Relaxed point defects in Rb4YSc3S8 (R-3m)

Each is one defect in a periodic cell, named by the atoms that it adds and removes. Nearby atoms may have rearranged, and its site needn't be the most stable one. Unless it was free, the lattice is the bulk crystal's, which may come from another functional.

S in place of one Rb atom (Rb15S33Sc12Y4, charge +3), loosely relaxed in r2SCAN:
64
Lattice="-7.8139 -4.5114 7.6062 0 9.0227 7.6062 -7.8139 4.5114 -7.6062" pbc="T T T"
Rb -7.788 4.518 -7.555
S -5.817 3.478 -5.256
S -9.653 3.389 -5.187
S -7.811 6.675 -5.158
Sc -7.574 2.428 -3.947
Sc -9.773 5.663 -3.763
Y -7.833 8.995 -3.757
Y -3.903 2.254 -3.739
Sc -5.861 5.618 -3.74
S -7.816 4.45 -2.4
Rb -7.843 0.007 0.048
Rb -3.909 0.041 -0.003
Rb -11.723 6.729 -0.001
Rb -7.797 6.735 0.012
Rb -13.663 3.314 0.059
Rb -9.781 3.31 0.055
Rb -5.857 3.384 0.06
Rb -1.958 3.385 0.061
Rb -3.906 6.75 0.061
S -9.813 -1.03 2.346
S -5.977 -1.124 2.421
S -11.721 2.107 2.39
S -7.818 2.162 2.444
S -9.887 5.62 2.448
S -5.808 5.681 2.438
S -2.006 5.681 2.44
S -11.724 8.926 2.435
S -3.907 8.95 2.445
S -3.908 2.24 2.468
S -13.553 5.62 2.45
S -7.835 9.085 2.455
Y -3.907 -2.154 3.645
Sc -9.637 7.814 3.614
Sc -8.061 -2.083 3.657
Sc -11.721 4.161 3.68
Sc -5.858 1.154 3.844
Y -7.794 4.479 3.846
Sc -3.908 4.506 3.83
Sc -5.835 7.876 3.835
Sc -1.976 7.877 3.835
Sc -9.766 1.105 3.864
S -7.812 -0.062 5.207
S -3.91 0.001 5.225
S -13.568 3.346 5.239
S -9.874 3.346 5.237
S -3.907 6.786 5.219
S -7.87 6.863 5.205
S -6.001 10.15 5.217
S -11.721 0.066 5.271
S -5.796 3.329 5.261
S -2.018 3.329 5.26
S -11.723 7.09 5.358
S -13.384 9.873 5.442
S -10.052 9.872 5.434
S -11.717 8.943 6.243
Rb -7.83 2.226 7.62
Rb -5.867 5.643 7.58
Rb -1.952 5.643 7.581
Rb -13.645 5.661 7.663
Rb -9.796 5.662 7.663
S -7.792 4.575 10.063
Sc -5.991 3.3 11.222
S -7.761 2.355 12.817
S -9.625 5.637 12.828

S in place of one Rb atom (Rb15S33Sc12Y4, charge -3), relaxed in r2SCAN:
64
Lattice="-7.8139 -4.5114 7.6062 0 9.0227 7.6062 -7.8139 4.5114 -7.6062" pbc="T T T"
S -9.73 3.476 -5.276
S -7.846 6.701 -5.19
S -6.276 3.545 -4.974
Sc -9.775 5.621 -3.784
Sc -7.882 2.224 -3.718
Sc -5.915 5.634 -3.697
S -7.962 4.536 -2.248
Rb -3.909 0.07 -0.069
Rb -13.512 3.077 0.046
Rb -9.929 3.077 0.045
Rb -5.881 3.331 -0.028
Rb -11.722 6.696 -0.042
Rb -7.823 6.81 0.018
S -11.722 8.951 2.249
S -5.899 -1.036 2.332
S -13.63 5.609 2.308
S -9.811 5.608 2.308
S -3.907 8.901 2.347
S -7.783 2.189 2.416
S -3.908 2.275 2.428
S -5.789 5.672 2.361
S -2.025 5.673 2.36
S -7.821 9.031 2.383
S -9.352 -0.967 2.639
S -11.72 2.229 2.584
Sc -13.638 7.877 3.741
Sc -9.805 7.878 3.74
Sc -5.855 1.11 3.822
Sc -11.721 4.49 3.785
Y -7.808 4.521 3.783
Sc -3.907 4.534 3.787
Sc -5.856 7.964 3.782
Sc -7.745 -2.287 3.891
Sc -9.713 1.122 3.911
S -11.72 6.744 5.01
S -9.805 10.06 5.127
S -11.722 0.024 5.218
S -3.908 0.037 5.207
S -5.782 3.379 5.221
S -2.032 3.379 5.22
S -3.907 6.781 5.182
S -7.817 6.86 5.156
S -5.911 10.126 5.159
S -13.649 3.401 5.267
S -9.795 3.399 5.267
S -7.666 0.024 5.362
Rb -9.75 -1.18 7.578
Rb -11.722 2.256 7.577
Rb -7.805 2.3 7.625
Rb -5.914 5.705 7.572
Rb -1.901 5.704 7.572
Rb -13.658 5.767 7.577
Rb -9.782 5.761 7.577
Rb -15.316 8.998 7.571
Rb -8.136 8.994 7.573
S -11.716 8.002 8.335
S -7.805 4.52 9.991
Y -11.72 6.996 10.857
Y -3.907 6.766 11.322
Y -7.82 0.011 11.389
Sc -9.772 3.453 11.389
S -5.822 5.547 12.735
S -7.812 2.349 12.764
S -9.719 5.614 12.766

S in place of one Rb atom (Rb15S33Sc12Y4, charge +2, atomic moments summing to 0.6 μB), loosely relaxed in r2SCAN:
64
Lattice="-7.8139 -4.5114 7.6062 0 9.0227 7.6062 -7.8139 4.5114 -7.6062" pbc="T T T"
Rb -7.747 4.474 -7.532
S -9.677 3.402 -5.203
S -5.868 3.43 -5.172
S -7.812 6.656 -5.151
Sc -7.684 2.348 -3.866
Sc -9.772 5.632 -3.753
Y -7.819 8.983 -3.757
Y -3.9 2.228 -3.732
Sc -5.876 5.588 -3.725
S -7.819 4.46 -2.376
Rb -3.908 0.007 0.007
Rb -11.721 6.711 0.016
Rb -7.805 6.715 0.02
Rb -7.88 -0.036 0.071
Rb -13.652 3.26 0.059
Rb -9.79 3.259 0.057
Rb -5.868 3.341 0.064
Rb -1.947 3.343 0.063
Rb -3.906 6.737 0.064
S -9.76 -1.076 2.423
S -5.953 -1.114 2.407
S -11.719 2.085 2.413
S -5.805 5.648 2.432
S -2.007 5.648 2.436
S -11.721 8.936 2.408
S -3.91 8.936 2.427
S -7.775 9.045 2.384
S -7.819 2.146 2.459
S -3.906 2.219 2.477
S -13.546 5.63 2.482
S -9.899 5.632 2.486
Sc -9.604 7.884 3.642
Sc -7.957 -2.157 3.736
Sc -11.722 4.151 3.685
Y -7.806 4.476 3.848
Sc -3.908 4.48 3.834
Sc -5.828 7.863 3.824
Sc -1.988 7.867 3.823
Sc -9.754 1.071 3.882
Sc -5.855 1.12 3.852
S -7.807 -0.052 5.231
S -7.843 6.848 5.203
S -3.906 6.758 5.208
S -9.634 10.026 5.242
S -5.978 10.099 5.238
S -11.725 0.038 5.29
S -3.908 -0.022 5.253
S -13.568 3.343 5.26
S -9.873 3.34 5.254
S -5.799 3.314 5.262
S -2.017 3.315 5.262
S -11.722 7.413 5.427
S -11.736 9.374 5.997
Rb -7.826 2.206 7.626
Rb -5.869 5.641 7.582
Rb -1.944 5.641 7.582
Rb -13.595 5.731 7.636
Rb -9.845 5.732 7.637
S -7.849 4.536 9.992
Sc -6.023 3.368 11.243
Y -3.904 6.813 11.298
S -7.786 2.337 12.806
S -5.99 5.509 12.853
S -9.642 5.585 12.852

S in place of one Rb atom (Rb15S33Sc12Y4, charge -2, atomic moments summing to 0.7 μB), loosely relaxed in r2SCAN:
64
Lattice="-7.8139 -4.5114 7.6062 0 9.0227 7.6062 -7.8139 4.5114 -7.6062" pbc="T T T"
S -9.738 3.457 -5.264
S -7.836 6.702 -5.207
S -6.237 3.492 -5.08
Sc -9.777 5.622 -3.801
Sc -5.901 5.648 -3.751
S -7.909 4.521 -2.322
Rb -3.91 0.041 -0.056
Rb -13.542 3.14 0.021
Rb -9.903 3.139 0.02
Rb -5.874 3.358 -0.028
Rb -11.721 6.711 -0.039
Rb -7.824 6.789 0.001
S -5.895 -1.056 2.342
S -13.627 5.628 2.327
S -9.817 5.628 2.326
S -11.722 8.945 2.279
S -7.795 2.189 2.398
S -3.908 2.266 2.41
S -5.791 5.674 2.366
S -2.024 5.674 2.365
S -3.907 8.907 2.359
S -7.81 9.024 2.38
S -9.391 -1.018 2.529
S -11.723 2.271 2.55
Sc -9.796 7.88 3.746
Sc -5.854 1.11 3.804
Sc -11.722 4.513 3.791
Y -7.808 4.518 3.784
Sc -3.908 4.519 3.785
Sc -5.854 7.938 3.781
Sc -9.732 1.14 3.857
Sc -7.88 11.236 3.857
S -11.72 6.762 5.059
S -9.777 10.06 5.148
S -3.909 0.045 5.202
S -11.723 0.052 5.203
S -5.788 3.363 5.211
S -2.029 3.364 5.211
S -3.908 6.767 5.178
S -7.816 6.853 5.168
S -5.902 10.131 5.164
S -7.723 0.007 5.282
S -13.642 3.386 5.253
S -9.802 3.384 5.252
Rb -9.757 -1.153 7.577
Rb -11.723 2.264 7.584
Rb -7.805 2.274 7.607
Rb -5.902 5.677 7.575
Rb -1.911 5.678 7.576
Rb -13.611 5.797 7.582
Rb -9.814 5.775 7.576
Rb -15.474 9.037 7.555
Rb -7.981 9.034 7.552
S -11.681 8.082 8.664
S -7.817 4.51 9.987
Y -11.722 6.918 11.072
Y -3.908 6.754 11.349
Y -7.821 0.007 11.393
Sc -9.776 3.425 11.388
Sc -5.833 3.367 11.353
Sc -7.747 6.72 11.465
S -7.812 2.342 12.777
S -5.854 5.546 12.757
S -9.73 5.619 12.769

S in place of one Y atom (Rb16S33Sc12Y3, charge -1), relaxed in r2SCAN:
64
Lattice="-7.8139 -4.5114 7.6062 0 9.0227 7.6062 -7.8139 4.5114 -7.6062" pbc="T T T"
S -9.671 3.385 -5.237
S -5.896 3.403 -5.218
S -7.77 6.682 -5.24
Sc -9.734 5.618 -3.806
Y -3.92 2.263 -3.748
S -7.771 4.484 -2.437
Rb -11.718 0.018 -0.018
Rb -11.671 6.739 -0.04
Rb -5.874 10.132 -0.019
Rb -9.683 3.398 0.054
Rb -5.874 3.39 0.068
Rb -7.781 6.685 0.054
S -13.685 5.731 2.314
S -9.934 5.735 2.342
S -11.802 8.988 2.317
S -9.719 -1.11 2.389
S -5.916 -1.144 2.361
S -7.797 2.109 2.383
S -3.84 2.22 2.354
S -11.701 2.271 2.39
S -5.718 5.699 2.376
S -1.962 5.698 2.362
S -7.815 8.993 2.398
S -3.893 8.974 2.388
Sc -11.764 4.642 3.645
Sc -9.901 7.86 3.644
Sc -9.658 1.11 3.669
Sc -5.783 7.803 3.668
Sc -7.792 -2.246 3.802
Y -3.895 -2.244 3.791
Sc -13.632 1.141 3.797
Sc -5.851 1.18 3.754
Sc -3.934 4.485 3.752
Sc -1.945 7.878 3.802
Sc -7.806 11.229 3.802
S -8.035 4.627 5.008
S -11.799 6.815 5.144
S -7.809 0.019 5.177
S -3.85 0.035 5.201
S -11.665 0.119 5.213
S -5.549 3.223 5.194
S -1.945 3.314 5.199
S -13.564 3.368 5.187
S -9.904 3.602 5.211
S -8.046 6.747 5.213
S -3.91 6.759 5.177
S -5.934 10.038 5.215
S -9.701 10.059 5.187
Rb -7.8 2.348 7.504
Rb -5.922 5.586 7.509
Rb -9.732 -1.112 7.599
Rb -5.836 -1.094 7.573
Rb -11.684 2.269 7.61
Rb -1.966 5.596 7.573
Rb -15.612 9.012 7.609
Rb -7.809 8.986 7.613
Rb -3.9 8.986 7.603
Rb -9.848 5.689 7.682
S -7.849 4.537 10.013
Y -7.811 -0.014 11.391
Sc -5.908 3.413 11.376
S -7.823 2.327 12.821
S -9.696 5.6 12.836
S -5.928 5.612 12.822

S in place of one Y atom (Rb16S33Sc12Y3, charge -3), loosely relaxed in r2SCAN:
64
Lattice="-7.8139 -4.5114 7.6062 0 9.0227 7.6062 -7.8139 4.5114 -7.6062" pbc="T T T"
S -9.704 3.362 -5.263
S -5.93 3.356 -5.266
S -7.806 6.65 -5.27
Sc -9.758 5.601 -3.822
Sc -5.847 5.595 -3.818
S -7.806 4.451 -2.458
Rb -5.893 3.345 0.032
Rb -11.699 6.753 -0.026
Rb -5.853 10.039 -0.005
Rb -9.766 10.064 -0.045
Rb -7.812 13.491 -0.023
Rb -9.709 3.408 0.082
Rb -7.785 6.628 0.064
Rb -7.78 0.218 0.171
S -5.589 5.638 2.218
S -11.748 2.21 2.345
S -3.855 2.189 2.342
S -13.664 5.686 2.324
S -1.937 5.678 2.326
S -11.816 8.987 2.347
S -9.706 -1.138 2.37
S -5.926 -1.102 2.394
S -9.922 5.714 2.364
S -7.853 8.944 2.369
S -3.888 8.906 2.371
S -7.811 2.219 2.475
Sc -9.924 7.84 3.642
Sc -3.94 4.467 3.722
Sc -1.988 7.868 3.738
Sc -7.831 -2.241 3.788
Y -3.915 -2.238 3.816
Sc -9.723 1.23 3.787
Sc -5.907 1.228 3.781
Sc -11.652 4.483 3.763
Sc -7.806 11.176 3.793
Y -3.923 11.212 3.775
Sc -6.02 7.514 3.869
S -7.28 5.567 4.987
S -11.754 0.014 5.186
S -7.817 -0.006 5.203
S -3.866 0.046 5.217
S -13.649 3.289 5.18
S -9.963 3.301 5.167
S -5.583 3.258 5.185
S -1.946 3.282 5.182
S -11.822 6.746 5.16
S -3.851 6.722 5.173
S -9.735 10.142 5.202
S -5.928 10.06 5.197
S -8.203 7.383 5.418
Rb -7.783 2.432 7.41
Rb -11.655 2.26 7.541
Rb -9.75 5.565 7.51
Rb -9.775 -1.101 7.574
Rb -5.857 -1.109 7.58
Rb -11.678 8.959 7.57
Rb -3.916 8.979 7.565
Rb -5.817 5.696 7.661
S -7.822 4.522 10.009
Y -7.802 -0.03 11.363
Sc -5.916 3.348 11.379
S -7.824 2.291 12.818
S -9.706 5.582 12.825
S -5.936 5.589 12.828

S in place of one Y atom (Rb16S33Sc12Y3, charge -2, atomic moments summing to 0.7 μB), loosely relaxed in r2SCAN:
64
Lattice="-7.8139 -4.5114 7.6062 0 9.0227 7.6062 -7.8139 4.5114 -7.6062" pbc="T T T"
S -9.684 3.399 -5.252
S -7.789 6.685 -5.251
S -5.907 3.405 -5.248
Y -3.915 2.262 -3.785
Sc -9.75 5.627 -3.809
S -7.791 4.49 -2.445
Rb -7.808 0.024 0.02
Rb -11.682 6.741 -0.024
Rb -3.918 6.748 0.012
Rb -9.692 3.407 0.066
Rb -5.891 3.4 0.068
Rb -7.797 6.681 0.065
S -13.652 5.701 2.344
S -11.765 8.973 2.342
S -9.707 -1.122 2.381
S -5.911 -1.139 2.356
S -7.799 2.12 2.387
S -11.732 2.248 2.36
S -3.852 2.225 2.351
S -9.921 5.727 2.361
S -5.728 5.698 2.383
S -1.966 5.691 2.355
S -7.811 9.028 2.359
S -3.875 8.969 2.377
Sc -9.673 1.161 3.716
Sc -11.7 4.561 3.704
Sc -9.817 7.846 3.694
Sc -5.82 7.8 3.701
Sc -13.643 1.127 3.793
Sc -5.872 1.201 3.764
Sc -3.965 4.487 3.763
Sc -7.801 11.24 3.789
S -8.186 4.781 5.116
S -7.801 -0.01 5.177
S -3.853 0.034 5.198
S -11.713 0.074 5.203
S -5.575 3.23 5.203
S -13.611 3.34 5.189
S -9.978 3.283 5.208
S -1.953 3.316 5.199
S -11.746 6.782 5.163
S -3.885 6.765 5.173
S -7.822 6.988 5.214
S -9.701 10.105 5.186
S -5.921 10.094 5.199
Rb -7.795 2.36 7.479
Rb -5.923 5.582 7.489
Rb -9.75 -1.096 7.584
Rb -5.843 -1.089 7.572
Rb -13.663 5.608 7.577
Rb -1.974 5.6 7.57
Rb -9.823 5.672 7.63
Rb -15.618 9.017 7.595
Rb -11.693 9.025 7.581
Rb -3.923 8.995 7.585
S -7.819 4.52 10.016
Y -7.811 -0.012 11.385
Sc -9.757 3.364 11.387
Sc -5.875 3.39 11.374
Sc -7.794 6.778 11.388
Y -3.897 6.773 11.389
S -7.806 2.323 12.822
S -9.698 5.6 12.822
S -5.915 5.598 12.821

S in place of one Sc atom (Rb16S33Sc11Y4, charge +1), loosely relaxed in r2SCAN:
64
Lattice="-7.8139 -4.5114 7.6062 0 9.0227 7.6062 -7.8139 4.5114 -7.6062" pbc="T T T"
S -5.921 3.42 -5.25
S -9.705 3.465 -5.241
S -7.808 6.687 -5.23
Sc -9.658 5.633 -3.703
Y -7.788 8.957 -3.734
S -7.777 4.474 -2.423
Rb -5.897 3.354 -0.054
Rb -3.907 0.099 0.026
Rb -13.656 3.369 -0.026
Rb -9.787 3.37 -0.025
Rb -7.73 6.708 0.02
S -9.708 -1.09 2.357
S -5.923 -1.046 2.366
S -11.722 2.245 2.392
S -7.819 2.176 2.377
S -13.656 5.648 2.369
S -9.786 5.651 2.367
S -11.722 8.938 2.369
S -3.909 8.93 2.379
S -7.766 8.982 2.399
S -3.909 2.549 2.501
S -5.566 5.489 2.497
S -2.251 5.491 2.493
S -3.911 4.479 3.493
Sc -13.649 1.113 3.768
Sc -9.793 1.116 3.767
Sc -11.72 4.518 3.771
Sc -9.757 7.888 3.769
Sc -7.828 11.267 3.752
Sc -5.969 1.121 3.902
Y -7.848 4.446 3.875
Sc -5.808 7.966 3.908
Sc -2.008 7.963 3.906
S -11.723 6.755 5.144
S -7.853 -0.038 5.182
S -11.72 0.063 5.209
S -3.908 0.087 5.171
S -13.579 3.324 5.213
S -9.866 3.322 5.218
S -7.795 6.831 5.186
S -9.697 10.112 5.171
S -5.926 10.15 5.212
S -5.915 3.254 5.278
S -1.9 3.251 5.278
S -3.908 6.918 5.252
Rb -9.733 -1.158 7.553
Rb -7.899 2.194 7.626
Rb -11.723 2.263 7.575
Rb -3.908 2.251 7.587
Rb -5.847 5.62 7.58
Rb -1.97 5.618 7.579
Rb -13.673 5.651 7.58
Rb -9.772 5.651 7.581
Rb -15.612 9.01 7.577
Rb -11.722 9.017 7.554
Rb -7.832 9.012 7.579
S -7.863 4.47 10.004
Sc -5.874 3.376 11.374
Y -11.722 6.783 11.366
Sc -7.804 6.754 11.358
Y -3.907 6.777 11.368
S -7.837 2.32 12.792
S -9.704 5.637 12.817
S -5.932 5.601 12.776

S in place of one Sc atom (Rb16S33Sc11Y4, charge -1), relaxed in r2SCAN:
64
Lattice="-7.8139 -4.5114 7.6062 0 9.0227 7.6062 -7.8139 4.5114 -7.6062" pbc="T T T"
S -9.71 3.442 -5.224
S -5.92 3.422 -5.243
S -7.834 6.699 -5.215
Sc -9.677 5.661 -3.666
S -7.793 4.46 -2.428
Rb -5.938 3.327 -0.081
Rb -3.887 0.041 -0.004
Rb -9.78 3.393 0.013
Rb -7.756 6.733 0.004
Rb -2.007 3.435 0.07
Rb -3.893 6.69 0.061
S -5.887 5.486 2.334
S -9.715 -1.098 2.369
S -5.923 -1.065 2.404
S -7.886 2.144 2.409
S -11.738 2.245 2.404
S -4.14 2.229 2.379
S -13.569 5.678 2.418
S -9.792 5.653 2.411
S -11.695 8.947 2.393
S -3.924 8.944 2.371
S -7.786 8.983 2.41
S -4.063 4.357 2.558
Sc -7.826 11.256 3.748
Y -3.907 -2.243 3.791
Sc -13.669 1.139 3.785
Sc -9.811 1.102 3.811
Sc -11.736 4.516 3.815
Y -0.029 4.523 3.848
Sc -13.656 7.906 3.809
Sc -9.743 7.879 3.797
Sc -1.948 7.891 3.839
Y -7.856 4.404 3.929
Sc -5.772 7.936 3.92
Sc -6.007 1.118 3.958
S -7.905 -0.051 5.237
S -11.761 0.052 5.213
S -3.911 0.06 5.227
S -13.577 3.33 5.223
S -11.692 6.765 5.204
S -7.796 6.82 5.222
S -3.9 6.965 5.226
S -9.686 10.116 5.207
S -5.939 10.135 5.207
S -5.952 3.207 5.301
S -1.854 3.21 5.292
S -9.901 3.3 5.257
Rb -5.779 5.612 7.536
Rb -1.987 5.609 7.527
Rb -7.822 -4.484 7.606
Rb -5.888 -1.096 7.624
Rb -7.755 2.285 7.628
Rb -3.889 2.285 7.573
Rb -13.665 5.621 7.601
Rb -9.742 5.595 7.628
Rb -11.712 9.02 7.589
Rb -7.8 8.999 7.612
S -9.528 1.388 9.943
S -7.758 4.567 10.041
Sc -7.802 6.749 11.408
Y -11.71 6.76 11.388
S -5.9 5.615 12.845
S -9.689 5.667 12.835
S -7.769 2.353 12.874

S in place of one Sc atom (Rb16S33Sc11Y4, charge -3), loosely relaxed in r2SCAN:
64
Lattice="-7.8139 -4.5114 7.6062 0 9.0227 7.6062 -7.8139 4.5114 -7.6062" pbc="T T T"
S -9.714 3.328 -5.182
S -5.956 3.42 -5.225
S -7.805 6.634 -5.211
Sc -7.843 2.239 -3.763
Y -3.972 2.293 -3.779
Sc -5.907 5.656 -3.763
Sc -9.809 5.633 -3.719
S -7.759 4.439 -2.373
S -9.681 7.606 -2.193
Rb -7.8 0.009 0.024
Rb -9.731 3.416 0.023
Rb -7.795 6.735 0.044
Rb -5.955 10.086 0.014
Rb -3.96 6.732 0.074
Rb -5.677 3.461 0.211
S -5.947 -1.157 2.385
S -9.738 -1.091 2.377
S -3.882 1.913 2.413
S -11.735 2.248 2.412
S -7.822 2.189 2.375
S -13.675 5.635 2.431
S -9.891 5.667 2.432
S -6.014 5.869 2.375
S -11.773 8.907 2.427
S -3.974 9.033 2.402
S -2.792 4.618 2.526
S -7.898 9.048 2.465
Y -0.318 4.491 3.746
Sc -9.765 1.141 3.804
Sc -5.804 1.178 3.828
Sc -11.785 4.493 3.829
Y -7.744 4.524 3.819
Sc -9.798 7.865 3.83
Sc -5.869 7.868 3.833
Sc -2.067 8.016 3.955
S -7.836 -0.031 5.162
S -11.711 0.099 5.233
S -9.862 3.334 5.222
S -5.839 3.282 5.188
S -13.681 3.352 5.194
S -11.779 6.743 5.24
S -3.922 6.974 5.24
S -3.94 -0.018 5.306
S -7.874 6.837 5.293
S -9.756 10.085 5.278
S -5.959 10.18 5.276
Rb -7.64 2.253 7.408
Rb -9.688 -1.178 7.539
Rb -2.068 5.546 7.54
Rb -5.818 5.592 7.522
Rb -5.898 -1.145 7.643
Rb -3.958 2.244 7.6
Rb -9.788 5.557 7.647
Rb -11.757 9 7.628
Rb -3.934 8.989 7.627
Rb -0.083 8.981 7.642
S -9.448 1.811 9.764
S -7.796 4.551 10.047
Sc -5.941 3.334 11.432
Y -3.938 6.739 11.428
Sc -7.803 6.77 11.387
S -9.719 5.699 12.848
S -7.886 2.308 12.883
S -5.962 5.571 12.871

S in place of one Sc atom (Rb16S33Sc11Y4, charge -2, atomic moments summing to 0.7 μB), relaxed in r2SCAN:
64
Lattice="-7.8139 -4.5114 7.6062 0 9.0227 7.6062 -7.8139 4.5114 -7.6062" pbc="T T T"
S -9.71 3.42 -5.201
S -5.92 3.43 -5.232
S -7.806 6.685 -5.2
Y -11.719 2.265 -3.79
Sc -9.676 5.629 -3.659
S -7.756 4.47 -2.387
Rb -11.721 -0.002 0.002
Rb -7.78 0.002 0.013
Rb -0.034 0.006 0.014
Rb -9.738 3.405 0.034
Rb -5.871 3.394 0.024
Rb -1.954 3.397 0.036
Rb -7.855 6.81 -0.008
Rb -5.876 10.113 0.011
Rb -3.907 6.673 0.087
S -6.069 5.881 2.308
S -9.709 -1.081 2.375
S -5.92 -1.095 2.407
S -3.905 1.959 2.383
S -7.818 2.169 2.404
S -11.72 2.255 2.408
S -13.59 5.674 2.418
S -9.847 5.677 2.419
S -11.722 8.951 2.405
S -3.905 8.986 2.355
S -7.864 9.072 2.424
S -3.932 4.021 2.491
Sc -13.66 1.14 3.812
Sc -9.785 1.142 3.812
Sc -11.718 4.524 3.823
Y -7.759 4.508 3.841
Y -0.056 4.515 3.84
Sc -9.759 7.896 3.811
Sc -5.819 7.876 3.821
Sc -1.995 7.87 3.819
Sc -7.819 11.259 3.792
Y -3.908 11.272 3.798
Sc -5.957 1.114 3.946
S -7.874 -0.044 5.221
S -11.72 0.071 5.212
S -13.585 3.339 5.224
S -9.859 3.338 5.227
S -11.719 6.773 5.217
S -3.907 6.939 5.189
S -9.707 10.115 5.249
S -5.942 10.168 5.221
S -3.907 0.024 5.29
S -5.934 3.203 5.279
S -1.885 3.207 5.273
S -7.832 6.851 5.26
Rb -5.791 5.609 7.515
Rb -2.025 5.613 7.516
Rb -3.911 8.992 7.539
Rb -5.89 -1.107 7.639
Rb -7.781 2.292 7.603
Rb -3.907 2.288 7.577
Rb -9.748 5.601 7.618
S -9.566 1.363 9.916
S -7.763 4.56 10.031
Sc -5.871 3.381 11.417
Sc -7.81 6.747 11.402
S -9.691 5.651 12.828
S -7.797 2.342 12.871
S -5.919 5.602 12.852

Rb in place of one S atom (Rb17S31Sc12Y4, charge +3), loosely relaxed in r2SCAN:
64
Lattice="-7.8139 -4.5114 7.6062 0 9.0227 7.6062 -7.8139 4.5114 -7.6062" pbc="T T T"
Rb -7.817 4.512 -7.595
S -9.616 3.459 -5.083
S -6.014 3.46 -5.084
S -7.815 6.572 -5.053
Y -11.722 2.25 -3.781
Y -3.909 2.248 -3.781
Y -7.814 9.022 -3.773
Rb -7.812 4.427 -2.396
Rb -5.824 3.35 0.101
Rb -9.804 3.351 0.099
Rb -7.815 6.765 0.067
S -11.572 2.337 2.315
S -4.057 2.337 2.317
S -7.816 8.817 2.292
S -9.715 -1.086 2.434
S -5.916 -1.086 2.435
S -7.815 2.174 2.396
S -13.61 5.655 2.433
S -9.834 5.661 2.387
S -5.797 5.662 2.387
S -2.022 5.654 2.435
S -11.711 8.946 2.435
S -3.921 8.945 2.433
Sc -7.816 10.835 3.516
Sc -13.316 1.33 3.551
Sc -2.314 1.328 3.555
Sc -9.692 1.109 3.841
Sc -5.938 1.11 3.841
Sc -11.692 4.577 3.841
Sc -3.941 4.579 3.842
Sc -9.819 7.814 3.831
Sc -5.813 7.815 3.832
Y -7.815 4.507 3.852
S -7.816 0.012 5.221
S -11.816 0.113 5.214
S -3.816 0.113 5.216
S -13.605 3.247 5.208
S -2.026 3.249 5.208
S -9.834 3.335 5.222
S -5.796 3.334 5.224
S -11.709 6.754 5.215
S -7.816 6.84 5.22
S -3.923 6.755 5.216
S -9.615 10.15 5.194
S -6.018 10.151 5.194
Rb -9.737 -1.102 7.598
Rb -5.894 -1.102 7.598
Rb -11.671 2.278 7.641
Rb -3.959 2.277 7.641
Rb -13.629 5.638 7.59
Rb -9.748 5.621 7.648
Rb -5.884 5.622 7.648
Rb -2.004 5.638 7.59
Rb -11.706 8.976 7.595
Rb -7.816 8.957 7.638
Rb -3.926 8.977 7.595
Rb -7.816 2.278 7.653
S -7.816 4.511 10.07
Sc -9.747 3.389 11.432
Sc -5.885 3.388 11.432
Sc -7.816 6.74 11.437
S -7.817 2.31 12.864
S -9.723 5.604 12.86
S -5.908 5.604 12.859

Y in place of one S atom (Rb16S31Sc12Y5, charge +1), loosely relaxed in r2SCAN:
64
Lattice="-7.8139 -4.5114 7.6062 0 9.0227 7.6062 -7.8139 4.5114 -7.6062" pbc="T T T"
S -5.768 3.372 -5.467
S -9.528 3.432 -4.903
S -7.727 6.498 -4.829
Y -7.066 4.04 -3.396
Rb -7.743 6.638 -0.179
Rb -9.652 3.376 -0.15
Rb -11.721 0.047 0.023
Rb -3.951 0.007 0.006
Rb -1.978 3.427 0.004
Rb -11.721 6.77 0.021
Rb -5.906 10.154 0.029
Rb -0.071 0.051 0.058
Rb -5.817 3.356 0.155
S -7.854 8.651 2.226
S -11.457 2.468 2.255
S -9.789 5.649 2.318
S -9.688 -1.06 2.412
S -5.924 -1.088 2.402
S -7.786 2.174 2.389
S -3.926 2.261 2.445
S -13.657 5.703 2.387
S -5.771 5.655 2.383
S -2.014 5.678 2.4
S -3.921 8.934 2.418
S -11.754 8.979 2.394
Sc -8.199 10.517 3.704
Sc -7.838 -2.246 3.833
Sc -5.906 1.131 3.848
Sc -9.683 1.167 3.772
Sc -13.198 1.789 3.772
Y -7.798 4.506 3.814
Sc -11.625 4.685 3.775
Sc -9.868 7.732 3.774
Sc -5.856 7.809 3.759
Sc -1.971 7.908 3.829
Y -3.989 -2.259 3.864
Sc -2.185 1.25 3.909
Sc -3.924 4.562 3.851
Y -0.029 4.575 3.865
S -6.105 10.34 5.127
S -7.853 0.012 5.228
S -11.943 0.104 5.183
S -9.824 3.356 5.214
S -5.806 3.355 5.236
S -11.773 6.792 5.193
S -7.813 6.831 5.215
S -3.942 6.796 5.227
S -4.006 0.061 5.299
S -2.054 3.428 5.281
S -13.517 3.627 5.299
S -9.898 9.899 5.3
Rb -11.696 2.286 7.624
Rb -7.819 2.307 7.624
Rb -5.904 5.621 7.627
Rb -9.82 5.673 7.609
Rb -1.984 5.7 7.64
Rb -7.81 9.001 7.61
Rb -5.944 -1.14 7.659
S -7.865 4.544 10.053
Y -11.714 6.77 11.349
Sc -5.911 3.408 11.412
S -7.852 2.371 12.87
S -9.762 5.638 12.859
S -5.98 5.613 12.868
